Relaxed structures from a DFT study of the intrinsic stacking fault on (111) in a random zinc-blende In0.5Ga0.5P alloy

They can include metastable forms and reference structures, such as a clean host or a free molecule. Learned potentials proposed many of the starting structures, and made any amorphous part.

The alloy (36 Ga, 36 In and 72 P atoms), relaxed in r2SCAN:
144
Lattice="12.0437 -6.9534 0 0 13.9068 0 2.0073 1.1589 19.6916" pbc="T T T"
Ga 8.062 -2.275 0.358
Ga 11.986 -2.27 0.413
Ga 9.929 1.148 0.379
Ga 6.11 1.167 0.433
In 2.041 1.258 0.409
Ga 4.06 4.642 0.388
Ga 8.005 4.561 0.443
In 11.936 4.605 0.365
In 2.033 8.069 0.403
In 6.078 8.071 0.405
In 9.983 8.133 0.378
In 4.132 -2.303 0.47
P 7.946 -2.41 2.772
P 12.009 -2.301 2.766
P 6.165 1.061 2.821
P 9.91 1.222 2.752
P 4.166 4.704 2.763
P 2.02 1.209 2.907
P 8.024 4.62 2.859
P 11.878 4.75 2.896
P 9.876 8.067 2.918
P 2.138 8.235 2.925
P 6.047 8.105 2.965
P 4.166 11.531 3.004
Ga 8.019 2.319 3.643
In 2.051 5.806 3.648
Ga 6.08 5.807 3.608
Ga 6.117 -1.183 3.688
In 9.959 -1.143 3.704
In 4.134 2.322 3.71
In 11.989 2.348 3.672
Ga 9.926 5.829 3.706
Ga 4.104 9.267 3.741
Ga 7.994 9.279 3.676
In 2.018 12.732 3.68
In 11.964 -4.638 3.764
P 5.997 5.772 5.977
P 6.199 -1.117 6.103
P 8.038 2.198 6.054
P 9.995 5.966 6.096
P 3.989 9.27 6.108
P 8.159 9.388 6.066
P 11.879 2.272 6.202
P 1.887 5.675 6.175
P 1.982 12.868 6.192
P 12.053 -4.619 6.316
P 10.055 -1.166 6.284
P 4.065 2.161 6.268
In 8.018 4.598 6.934
In 6.106 8.126 6.925
Ga 8.08 -2.317 6.953
Ga 12.019 -2.344 7.02
Ga 6.11 1.116 6.958
Ga 9.971 1.131 6.981
Ga 2.006 1.162 6.999
In 4.012 4.594 7.024
In 11.989 4.677 7.024
In 1.933 8.061 7.036
Ga 10.027 8.192 6.962
In 4.063 11.665 6.953
P 8.01 -2.472 9.339
P 12.18 -2.273 9.388
P 2.015 1.039 9.366
P 6.171 1.208 9.367
P 10.014 1.3 9.372
P 9.921 8.145 9.364
P 7.915 4.58 9.483
P 6.11 8.046 9.476
P 3.905 11.653 9.486
P 12.109 4.591 9.565
P 4.038 4.795 9.565
P 1.888 8.065 9.595
In 10.036 -1.144 10.153
In 4.034 2.327 10.249
Ga 8.064 2.344 10.233
Ga 8.009 9.23 10.246
In 12.039 -4.66 10.253
In 6.04 -1.166 10.284
Ga 11.989 2.323 10.266
Ga 2.014 5.805 10.296
Ga 6.059 5.819 10.289
In 9.99 5.78 10.322
In 4.023 9.266 10.3
Ga 1.978 12.76 10.288
P 8.139 2.363 12.618
P 11.924 2.37 12.635
P 6.166 5.864 12.648
P 10.005 -1.235 12.669
P 2.012 5.657 12.665
P 7.948 9.219 12.653
P 1.967 12.893 12.677
P 12.114 -4.741 12.805
P 5.917 -1.213 12.827
P 3.928 2.256 12.793
P 4.093 9.368 12.823
P 10.028 5.815 12.869
Ga 3.964 -0.009 13.51
In 12.021 -0.016 13.534
Ga 1.976 3.432 13.539
In 6.04 3.484 13.487
Ga 10.031 3.495 13.533
In 4.051 6.945 13.52
Ga 8.052 6.994 13.536
In 1.945 10.508 13.523
In 10.024 -3.568 13.607
In 8.021 0.007 13.568
Ga 12.024 6.92 13.573
Ga 6.072 10.415 13.58
P 4.004 0.018 15.861
P 10.099 3.343 15.936
P 1.87 3.591 15.918
P 8.039 7.056 15.928
P 6.039 3.5 16.007
P 11.889 6.848 15.957
P 4.12 7.091 16.042
P 6.191 10.39 15.978
P 8.174 -0.102 16.095
P 11.939 -0.078 16.075
P 1.857 10.507 16.058
P 10.064 -3.543 16.159
In 1.915 1.172 16.716
Ga 8.119 -2.367 16.838
Ga 11.984 -2.312 16.847
In 6.081 1.121 16.829
Ga 11.928 4.604 16.808
In 3.98 4.701 16.845
In 8.108 4.663 16.845
Ga 6.111 8.14 16.785
Ga 10.01 8.059 16.799
In 4.054 11.569 16.761
Ga 10.056 1.118 16.866
In 1.953 8.119 16.888
P 8.188 -2.296 19.202
P 12.049 -2.2 19.24
P 2.025 1.193 19.229
P 11.87 4.535 19.207
P 10.05 7.905 19.182
P 6.067 8.001 19.165
P 10.023 1.159 19.267
P 4.053 11.617 19.287
P 13.907 1.152 19.421
P 6.164 1.254 19.358
P 8.037 4.608 19.406
P 3.995 4.835 19.377

The alloy (36 Ga, 36 In and 72 P atoms), relaxed in r2SCAN:
144
Lattice="12.0437 -6.9534 0 0 13.9068 0 -2.0073 1.1589 19.6913" pbc="T T T"
Ga 8.04 -2.285 0.361
Ga 11.993 -2.276 0.414
In 2.034 1.243 0.406
Ga 6.105 1.156 0.429
Ga 9.926 1.161 0.386
Ga 4.072 4.647 0.39
Ga 7.989 4.568 0.441
In 11.946 4.613 0.378
In 2.039 8.08 0.406
In 6.073 8.072 0.395
In 9.968 8.144 0.388
In 4.123 -2.298 0.456
P 7.905 -2.43 2.778
P 6.155 1.045 2.816
P 9.901 1.251 2.76
P -0.026 4.642 2.766
P 4.186 4.718 2.768
P 2.018 1.181 2.905
P 8.001 4.638 2.855
P 9.858 8.079 2.929
P 2.156 8.26 2.929
P -0.14 11.719 2.912
P 4.156 -2.369 2.986
P 6.044 8.111 2.951
In 9.933 -1.149 3.604
Ga 7.982 2.34 3.626
In 2.063 5.823 3.612
Ga 6.085 -1.195 3.722
In 4.124 2.324 3.665
Ga 6.079 5.845 3.663
Ga 9.922 5.824 3.664
In -0.045 9.312 3.679
Ga 4.134 9.292 3.74
Ga 7.966 9.266 3.728
In 2.043 -1.177 3.763
In -0.072 2.293 3.76
P 7.874 2.287 6.024
P 10.003 5.916 6.032
P 9.914 -1.256 6.141
P 1.986 5.759 6.129
P 6.005 5.955 6.063
P 4.159 9.364 6.115
P 8.043 -4.611 6.151
P 6.067 -1.168 6.164
P 4.034 2.193 6.209
P -0.046 9.263 6.211
P 2.165 -1.129 6.301
P 0.025 2.157 6.305
Ga 8.008 -2.352 6.948
Ga 6.013 1.12 6.943
Ga 10.001 8.099 6.937
Ga 6.056 8.183 6.93
Ga 4.111 -2.322 6.963
Ga 2.076 1.123 7.043
In 9.91 1.117 7.03
In 4.048 4.611 6.996
In 8.004 4.662 6.958
In 2.092 8.134 6.982
In -0.019 11.671 6.988
In -0.041 4.591 7.056
P 8.169 -2.293 9.333
P 6.032 1.288 9.346
P 10.023 7.973 9.319
P 5.928 8.138 9.339
P 4.028 11.436 9.349
P 2.146 1.223 9.43
P 3.919 4.591 9.53
P 8.105 4.574 9.514
P 2.1 8.059 9.521
P -0.133 11.663 9.514
P 9.9 1.104 9.589
P 0.011 4.793 9.59
In 6.054 -1.148 10.15
Ga 4.075 2.342 10.233
Ga 4.023 9.229 10.248
In 8.031 9.243 10.242
Ga 10.025 -1.158 10.287
In -0.017 2.32 10.252
Ga 7.977 2.321 10.269
Ga 2.043 5.822 10.306
In 6.009 5.782 10.319
Ga 9.984 5.808 10.292
In -0.01 9.265 10.302
In 2.031 12.731 10.275
P 4.139 2.358 12.619
P 7.911 2.376 12.637
P 10.028 -1.297 12.661
P 6.003 -1.232 12.665
P 2.147 5.862 12.661
P 9.985 5.942 12.678
P 3.946 9.217 12.654
P -0.1 2.253 12.795
P 8.103 9.168 12.797
P 0.072 9.364 12.826
P 1.902 12.686 12.822
P 6.024 5.816 12.868
Ga 10.001 -3.517 13.547
In 8.007 -0.008 13.543
In 2.027 3.474 13.471
Ga 6.022 3.498 13.541
In 9.974 3.558 13.528
In 0.027 6.94 13.523
Ga 4.042 6.991 13.533
Ga -0.054 13.894 13.503
In 4.009 0 13.56
Ga 8.009 6.927 13.58
In 6.018 10.342 13.606
Ga 2.059 10.408 13.571
P 9.901 -3.359 15.926
P -0.011 0.017 15.855
P 6.093 3.344 15.944
P 4.03 7.053 15.926
P 2.028 3.496 15.994
P 7.878 6.853 15.961
P 0.104 7.088 16.046
P 2.178 10.385 15.969
P 4.165 -0.104 16.088
P 7.931 -0.074 16.083
P 9.887 3.554 16.063
P 6.054 10.366 16.157
In 9.946 8.128 16.719
Ga 4.104 -2.369 16.827
In 2.069 1.119 16.814
Ga 7.917 4.611 16.818
In 4.094 4.659 16.84
Ga 2.098 8.137 16.779
Ga 5.997 8.063 16.798
In 0.043 11.568 16.751
Ga 7.97 -2.309 16.853
Ga 6.044 1.117 16.87
In 9.986 1.169 16.903
In -0.025 4.697 16.851
P 10.037 -5.755 19.233
P 4.159 -2.299 19.189
P 8.027 -2.193 19.246
P 7.856 4.547 19.219
P 6.031 7.909 19.178
P 2.048 8.001 19.159
P 6.008 1.155 19.273
P 2.144 1.254 19.341
P 0.033 11.621 19.275
P 9.893 1.155 19.439
P 4.02 4.6 19.401
P -0.011 4.828 19.385

The alloy (36 Ga, 36 In and 72 P atoms), relaxed in r2SCAN:
144
Lattice="12.0437 -6.9534 0 0 13.9068 0 0 -2.3178 19.6903" pbc="T T T"
In 9.961 -5.783 0.399
In 4.118 -2.31 0.45
Ga 8.054 -2.295 0.356
Ga 12 -2.267 0.412
In 2.039 1.226 0.417
Ga 6.123 1.158 0.443
Ga 9.93 1.157 0.385
Ga 8.003 4.572 0.433
In 11.936 4.622 0.359
Ga 4.072 4.659 0.39
In 2.045 8.074 0.418
In 6.074 8.071 0.407
P 7.921 -2.445 2.767
P 12.021 -2.29 2.763
P 6.183 1.05 2.833
P 9.907 1.25 2.759
P 8.027 4.648 2.843
P 4.186 4.745 2.766
P 9.84 -5.865 2.945
P 2.017 1.155 2.919
P 11.89 4.783 2.888
P 2.163 8.251 2.945
P 4.145 -2.387 2.978
P 6.045 8.107 2.968
In 9.928 -1.147 3.618
In 4.128 2.342 3.603
Ga 8.014 2.378 3.64
In 12.006 2.382 3.635
In 11.95 -4.653 3.684
Ga 7.97 -4.648 3.745
Ga 6.086 -1.222 3.672
In 2.061 5.821 3.667
Ga 6.11 5.831 3.653
Ga 9.934 5.8 3.749
In 2.029 -1.216 3.778
Ga 4.137 9.285 3.773
P 8.009 2.492 6.044
P 6.044 -1.277 6.077
P 4.006 2.315 6.122
P 6.16 5.886 6.051
P 11.916 -4.728 6.205
P 8.045 -4.63 6.176
P 9.872 -1.189 6.162
P 12.013 2.436 6.157
P 1.971 5.784 6.2
P 10.039 5.805 6.167
P 4.179 9.303 6.162
P 2.037 -1.331 6.318
Ga 8.042 4.71 6.922
Ga 6.096 8.105 6.92
Ga 9.992 -5.831 6.952
Ga 4.106 -2.362 6.981
Ga 7.979 -2.35 6.961
In 1.987 1.114 7.043
In 6.055 1.125 6.954
In 9.984 1.205 7.01
Ga 12.008 4.632 6.979
In 4.112 4.676 6.988
In 2.031 8.193 6.979
In 11.938 -2.354 7.074
P 10.161 -5.767 9.338
P 12.029 4.515 9.35
P 7.924 4.663 9.334
P 6.016 7.955 9.315
P 4.164 -2.263 9.383
P 8.013 -2.189 9.358
P 5.924 1.102 9.499
P 4.107 4.583 9.523
P 1.889 8.186 9.507
P 11.912 -2.368 9.622
P 10.102 1.107 9.554
P 2.023 1.315 9.582
In 8.038 -4.631 10.142
In 2.011 -1.157 10.244
Ga 6.068 -1.137 10.236
Ga 6.024 5.758 10.244
Ga 12.031 -4.64 10.286
Ga 9.972 -1.157 10.273
Ga 4.055 2.339 10.293
In 7.995 2.309 10.324
Ga 12.001 2.336 10.291
In 2.006 5.794 10.315
In 10.023 5.771 10.251
In 4.043 9.26 10.274
P 6.136 -1.117 12.621
P 9.91 -1.105 12.641
P 12.037 -4.779 12.658
P 8.003 -4.712 12.659
P 4.157 2.383 12.652
P 11.998 2.465 12.679
P 5.952 5.745 12.652
P 1.916 -1.226 12.791
P 10.107 5.69 12.803
P 2.082 5.887 12.835
P 3.913 9.214 12.819
P 8.023 2.34 12.871
Ga 12.012 -6.998 13.541
In 10.012 -3.493 13.54
In 4.032 0.002 13.483
Ga 8.022 0.021 13.541
In 11.977 0.079 13.522
In 2.036 3.459 13.519
Ga 6.044 3.517 13.533
Ga 1.958 10.418 13.507
In 6.017 -3.474 13.564
Ga 10.015 3.447 13.575
Ga 4.068 6.936 13.572
In 8.023 6.867 13.61
P 11.912 -6.834 15.92
P 8.093 -0.131 15.944
P 6.032 3.58 15.925
P 2 10.451 15.859
P 4.034 0.024 16.005
P 9.882 3.377 15.956
P 2.112 3.609 16.044
P 4.185 6.915 15.969
P 6.173 -3.578 16.092
P 9.938 -3.554 16.082
P 11.891 0.08 16.056
P 8.062 6.893 16.159
In 11.951 4.654 16.71
In 4.08 -2.355 16.826
Ga 9.921 1.133 16.81
In 6.1 1.188 16.85
Ga 8.001 4.589 16.791
Ga 4.103 4.667 16.776
In 2.046 8.092 16.751
Ga 6.112 8.062 16.83
Ga 9.982 -5.789 16.856
Ga 8.053 -2.36 16.87
In 11.995 -2.305 16.895
In 1.98 1.221 16.861
P 6.172 -5.779 19.191
P 9.863 1.064 19.207
P 8.033 4.431 19.169
P 4.059 4.529 19.154
P 0.001 11.634 19.222
P 10.047 -5.684 19.252
P 8.023 -2.328 19.272
P 2.033 8.136 19.275
P 11.907 -2.319 19.43
P 4.165 -2.226 19.355
P 6.032 1.126 19.413
P 2.001 1.342 19.398

The alloy (36 Ga, 36 In and 72 P atoms), relaxed in r2SCAN:
144
Lattice="12.0437 -6.9534 0 0 13.9068 0 -2.0073 1.1589 19.693" pbc="T T T"
Ga 8.042 -2.286 0.37
Ga 11.996 -2.271 0.416
Ga 9.939 1.148 0.37
In 2.03 1.247 0.406
Ga 6.114 1.151 0.431
Ga 8.007 4.556 0.446
In 11.944 4.613 0.378
Ga 4.08 4.651 0.385
In 2.044 8.074 0.396
In 6.081 8.062 0.395
In 9.967 8.135 0.395
In 4.123 -2.292 0.471
P 9.922 1.229 2.739
P 7.899 -2.426 2.789
P 6.165 1.043 2.819
P -0.029 4.656 2.769
P 4.196 4.727 2.764
P 1.996 1.197 2.904
P 8.03 4.616 2.863
P 9.844 8.066 2.937
P 2.156 8.246 2.919
P -0.15 11.712 2.913
P 4.139 -2.356 3.004
P 6.049 8.095 2.952
In 9.928 -1.152 3.63
In 4.123 2.329 3.621
Ga 8.02 2.312 3.619
In 2.069 5.815 3.622
Ga 6.077 -1.19 3.734
In -0.104 2.31 3.746
Ga 6.113 5.818 3.653
Ga 9.931 5.818 3.701
In -0.037 9.303 3.666
Ga 4.132 9.286 3.704
Ga 7.959 9.269 3.723
In 2.013 -1.163 3.757
P 8.066 2.15 6
P 6.181 5.82 6.04
P 7.997 -4.608 6.135
P 4.033 2.211 6.145
P 2.035 5.76 6.139
P 10.018 5.913 6.079
P 4.154 9.356 6.051
P 9.901 -1.25 6.174
P 6.026 -1.163 6.168
P 0 9.267 6.191
P 1.972 -0.985 6.283
P -0.162 2.301 6.286
Ga 6.049 -3.459 6.923
Ga 8.014 -0.04 6.95
In 6.091 3.43 6.939
Ga 8.068 7.01 6.886
Ga 9.928 -3.483 6.968
Ga 4.036 0.009 6.966
In 9.974 3.525 6.981
In -0.049 6.88 7.032
In 4.098 6.986 6.952
In 2.076 10.479 6.965
Ga -0.088 13.94 6.983
In 2 3.412 7.054
P 9.988 -3.343 9.341
P 8.086 6.894 9.29
P 5.902 10.348 9.321
P 4.003 0.143 9.355
P 8.167 0.085 9.363
P -0.144 13.841 9.366
P 6.052 3.369 9.48
P 9.915 3.538 9.536
P 3.946 6.997 9.498
P 2.114 10.358 9.485
P 2.139 3.53 9.591
P 0.021 6.818 9.574
In 6.051 -1.147 10.143
Ga 10.034 -1.156 10.232
Ga 9.968 5.817 10.241
In 8.012 9.25 10.239
In 1.992 -1.147 10.263
In -0.043 2.339 10.255
Ga 4.084 2.336 10.265
Ga 8.013 2.309 10.259
Ga 2.056 5.805 10.301
In 6.029 5.771 10.306
Ga 4.01 9.235 10.283
In -0.014 9.267 10.299
P 10.036 -1.297 12.626
P 7.938 2.356 12.639
P 6 -1.243 12.667
P 4.141 2.357 12.652
P 2.158 5.864 12.667
P 9.981 5.945 12.651
P 3.94 9.214 12.685
P -0.109 2.272 12.805
P 8.096 9.164 12.799
P 0.072 9.374 12.829
P 1.88 12.706 12.817
P 6.037 5.798 12.863
Ga 9.989 -3.508 13.544
In 8.013 -0.027 13.54
In 2.026 3.48 13.489
Ga 6.042 3.481 13.543
In 9.978 3.568 13.532
In 0.029 6.943 13.51
Ga 4.055 6.981 13.541
Ga -0.071 13.908 13.503
In 4.005 -0.009 13.564
Ga 8.012 6.921 13.575
In 6.017 10.339 13.623
Ga 2.053 10.422 13.576
P 9.896 -3.351 15.925
P -0.019 0.023 15.856
P 6.099 3.341 15.946
P 4.034 7.048 15.93
P 2.026 3.499 16.01
P 7.879 6.85 15.957
P 0.106 7.088 16.034
P 2.174 10.394 15.974
P 4.161 -0.108 16.093
P 7.931 -0.081 16.081
P 9.891 3.56 16.065
P 6.052 10.364 16.173
In 9.941 8.134 16.719
In 2.065 1.118 16.82
Ga 7.921 4.61 16.818
In 4.1 4.655 16.848
Ga 2.099 8.139 16.769
Ga 6 8.057 16.801
Ga 4.101 11.537 16.841
In 0.042 11.577 16.762
Ga 7.969 -2.31 16.866
Ga 6.045 1.112 16.867
In 9.989 1.169 16.887
In -0.029 4.703 16.854
P 2.056 8.001 19.149
P 10.037 -5.756 19.233
P 4.159 -2.301 19.204
P 7.865 4.538 19.215
P 6.038 7.897 19.18
P 8.03 -2.198 19.26
P 6.014 1.148 19.27
P 2.145 1.257 19.349
P 0.037 11.623 19.286
P 9.903 1.149 19.42
P 4.031 4.597 19.41
P -0.008 4.833 19.389

The alloy (36 Ga, 36 In and 72 P atoms), relaxed in r2SCAN:
144
Lattice="12.0437 -6.9534 0 0 13.9068 0 0 -2.3178 19.6922" pbc="T T T"
In 9.957 -5.769 0.391
Ga 8.044 -2.286 0.371
Ga 11.997 -2.264 0.412
Ga 9.934 1.146 0.369
In 2.033 1.247 0.408
Ga 6.114 1.158 0.426
Ga 4.073 4.649 0.395
Ga 8.012 4.556 0.446
In 11.939 4.625 0.379
In 2.051 8.071 0.395
In 6.077 8.073 0.407
In 4.112 -2.295 0.467
P 9.917 1.22 2.738
P 7.905 -2.43 2.79
P 12.02 -2.29 2.764
P 6.167 1.047 2.81
P 4.189 4.719 2.774
P 9.837 -5.846 2.934
P 2.005 1.191 2.907
P 8.041 4.609 2.862
P 11.898 4.771 2.916
P 2.177 8.234 2.918
P 4.135 -2.363 2.998
P 6.051 8.102 2.968
In 9.932 -1.16 3.64
In 4.128 2.321 3.641
Ga 8.018 2.308 3.632
In 12.019 2.346 3.603
Ga 6.12 5.813 3.621
Ga 7.966 -4.637 3.746
In 11.938 -4.642 3.703
Ga 6.073 -1.188 3.697
In 2.067 5.812 3.657
Ga 9.933 5.82 3.723
Ga 4.134 9.292 3.739
In 2.021 -1.164 3.776
P 8.055 2.143 6.021
P 6.191 5.81 5.99
P 6.019 -1.153 6.108
P 10.021 5.922 6.114
P 0.017 9.261 6.109
P 4.154 9.375 6.1
P 8.008 -4.601 6.169
P 11.884 -4.643 6.228
P 9.902 -1.26 6.188
P 4.043 2.198 6.171
P 2.023 5.762 6.185
P 1.991 -0.983 6.308
Ga 6.065 -3.402 6.918
Ga 7.986 -0.074 6.927
In 10.011 3.496 6.932
In 4.132 6.97 6.918
Ga 8.034 6.999 6.898
Ga 11.98 -6.881 6.97
Ga 9.97 -3.49 7.004
Ga 4.072 -0.008 6.999
In 11.97 -0.032 7.037
In 1.987 3.384 7.045
In 6.086 3.454 6.954
In 2.035 10.475 6.991
P 11.997 -6.823 9.348
P 5.993 -3.324 9.314
P 8.036 -0.101 9.332
P 7.904 6.871 9.303
P 10.158 -3.403 9.398
P 4.154 0.06 9.411
P 10.087 3.408 9.469
P 5.956 3.529 9.495
P 4.125 6.891 9.452
P 1.885 10.358 9.516
P 11.931 0.053 9.58
P 2.028 3.342 9.582
In 8.029 -4.624 10.133
Ga 12.042 -4.638 10.242
Ga 9.986 -1.158 10.221
In 1.999 -1.107 10.244
Ga 6.081 -1.122 10.186
Ga 4.068 2.31 10.253
In 8.002 2.254 10.321
Ga 11.987 2.32 10.325
In 2.013 5.787 10.309
Ga 6.013 5.768 10.274
In 10.011 5.8 10.276
In 4.032 9.272 10.302
P 12.042 -4.769 12.633
P 6.14 -1.111 12.592
P 9.918 -1.109 12.611
P 4.165 2.369 12.629
P 7.995 -4.724 12.658
P 11.995 2.459 12.712
P 5.944 5.734 12.68
P 1.907 -1.191 12.799
P 10.102 5.699 12.828
P 2.087 5.896 12.837
P 3.903 9.221 12.846
P 8.031 2.307 12.873
In 10.009 -3.495 13.52
In 4.042 0.001 13.489
Ga 8.029 -0.003 13.541
In 11.974 0.068 13.535
In 2.048 3.459 13.499
Ga 6.05 3.494 13.528
Ga 1.95 10.44 13.509
Ga 12.003 -6.977 13.554
In 6.019 -3.466 13.556
Ga 10.009 3.443 13.581
Ga 4.067 6.939 13.594
In 8.013 6.865 13.633
P 11.908 -6.827 15.932
P 8.098 -0.143 15.943
P 6.036 3.57 15.921
P 1.992 10.459 15.861
P 4.04 0.021 16.008
P 9.877 3.373 15.962
P 2.119 3.606 16.027
P 4.181 6.913 15.987
P 6.17 -3.579 16.087
P 9.937 -3.556 16.067
P 11.893 0.071 16.065
P 8.055 6.889 16.179
In 11.945 4.656 16.718
In 4.077 -2.358 16.824
Ga 9.924 1.128 16.813
Ga 7.998 4.58 16.803
Ga 4.107 4.657 16.775
In 2.042 8.099 16.757
Ga 6.107 8.066 16.842
Ga 9.976 -5.783 16.862
Ga 8.053 -2.367 16.868
In 11.998 -2.318 16.884
In 1.984 1.224 16.854
In 6.108 1.182 16.85
P 6.163 -5.77 19.205
P 9.872 1.061 19.212
P 8.034 4.423 19.183
P 4.068 4.521 19.154
P 12.041 4.683 19.232
P 10.038 -5.67 19.257
P 8.019 -2.328 19.268
P 4.154 -2.219 19.35
P 2.034 8.145 19.283
P 11.911 -2.323 19.417
P 6.036 1.127 19.412
P 1.999 1.356 19.389

The alloy (36 Ga, 36 In and 72 P atoms), relaxed in r2SCAN:
144
Lattice="12.0437 -6.9534 0 0 13.9068 0 2.0073 1.1589 19.6908" pbc="T T T"
Ga 8.046 -2.283 0.372
Ga 11.988 -2.268 0.419
Ga 9.936 1.14 0.377
Ga 6.108 1.153 0.431
In 2.033 1.253 0.416
Ga 4.079 4.646 0.396
Ga 8.009 4.558 0.446
In 11.934 4.617 0.371
In 2.051 8.075 0.389
In 6.075 8.064 0.408
In 9.965 8.128 0.382
In 4.121 -2.301 0.469
P 9.921 1.215 2.747
P 7.91 -2.422 2.79
P 12.01 -2.295 2.775
P 6.163 1.044 2.816
P 4.199 4.714 2.776
P 2.009 1.202 2.916
P 8.034 4.618 2.863
P 11.882 4.764 2.904
P 9.842 8.055 2.922
P 2.173 8.25 2.909
P 6.038 8.096 2.966
P 4.143 11.536 3.002
Ga 8.018 2.315 3.61
In 12.018 2.35 3.623
In 2.071 5.821 3.606
In 11.933 -4.651 3.724
Ga 6.074 -1.192 3.714
In 9.931 -1.159 3.679
In 4.135 2.323 3.671
Ga 6.115 5.816 3.65
Ga 9.926 5.82 3.727
Ga 7.962 9.263 3.698
In 2.013 12.732 3.722
Ga 4.126 9.286 3.759
P 8.054 2.155 5.986
P 6.183 5.817 6.033
P 6.013 -1.167 6.134
P 12.064 2.316 6.135
P 2.038 5.771 6.117
P 10.009 5.917 6.122
P 7.996 9.289 6.093
P 4.141 9.361 6.13
P 9.895 -1.261 6.242
P 4.051 2.196 6.21
P 1.969 12.903 6.237
P 11.866 -4.669 6.259
Ga 7.968 -0.029 6.929
In 9.996 3.491 6.941
Ga 8.038 7.029 6.905
Ga 6.089 10.461 6.902
Ga 9.911 -3.535 6.984
Ga 4.017 -0.044 6.965
In 12.017 -0.042 7.021
In 1.971 3.416 6.992
In 6.114 3.451 6.986
In 4.107 6.955 6.978
Ga 11.99 6.979 6.974
In 2.035 10.498 7.027
P 7.99 0.161 9.325
P 7.944 7.008 9.325
P 6.114 10.383 9.291
P 9.894 -3.563 9.365
P 3.9 -0.062 9.354
P 12.086 6.881 9.355
P 10.044 3.364 9.482
P 6.169 3.548 9.538
P 1.979 3.611 9.507
P 4.049 6.828 9.533
P 12.189 0.069 9.559
P 1.907 10.481 9.571
In 6.012 -1.169 10.24
In 10.018 -1.143 10.173
Ga 6.088 5.825 10.24
Ga 7.973 9.231 10.2
Ga 1.963 12.767 10.242
In 12.009 -4.665 10.284
In 4.024 2.33 10.275
Ga 8.082 2.342 10.268
Ga 12.022 2.331 10.293
Ga 2.049 5.81 10.317
In 9.99 5.777 10.281
In 4.046 9.275 10.266
P 6.187 5.865 12.618
P 7.93 9.207 12.626
P 10.003 -1.241 12.692
P 8.15 2.353 12.653
P 11.947 2.383 12.664
P 2.038 5.672 12.691
P 1.963 12.908 12.652
P 12.107 -4.737 12.834
P 5.903 -1.219 12.797
P 3.929 2.266 12.821
P 10.035 5.81 12.844
P 4.104 9.38 12.801
Ga 3.96 -0.006 13.503
In 12.027 -0.014 13.54
In 6.05 3.495 13.492
Ga 10.042 3.496 13.546
In 4.084 6.958 13.517
Ga 8.061 6.989 13.523
In 1.966 10.529 13.525
In 10.002 -3.578 13.611
In 8.008 -0.009 13.575
Ga 1.976 3.443 13.557
Ga 12.023 6.919 13.57
Ga 6.075 10.415 13.571
P 4.005 0.019 15.854
P 10.107 3.346 15.946
P 1.872 3.598 15.935
P 8.048 7.053 15.915
P 6.042 3.51 16.013
P 11.892 6.844 15.954
P 4.133 7.095 16.038
P 6.195 10.392 15.971
P 8.168 -0.105 16.102
P 11.943 -0.078 16.081
P 1.868 10.512 16.059
P 10.06 -3.545 16.164
In 1.915 1.173 16.714
Ga 8.117 -2.369 16.844
In 6.077 1.127 16.825
Ga 11.937 4.604 16.814
In 8.115 4.665 16.85
Ga 6.122 8.14 16.775
Ga 10.012 8.056 16.795
In 4.061 11.574 16.76
Ga 11.98 -2.311 16.857
Ga 10.056 1.115 16.866
In 3.985 4.709 16.859
In 1.962 8.121 16.883
P 8.175 -2.302 19.207
P 2.014 1.199 19.228
P 11.875 4.531 19.212
P 10.043 7.897 19.175
P 6.074 7.996 19.153
P 12.041 -2.2 19.254
P 10.023 1.15 19.269
P 4.045 11.624 19.282
P 13.918 1.151 19.418
P 6.155 1.254 19.354
P 8.044 4.599 19.41
P 4.003 4.837 19.394
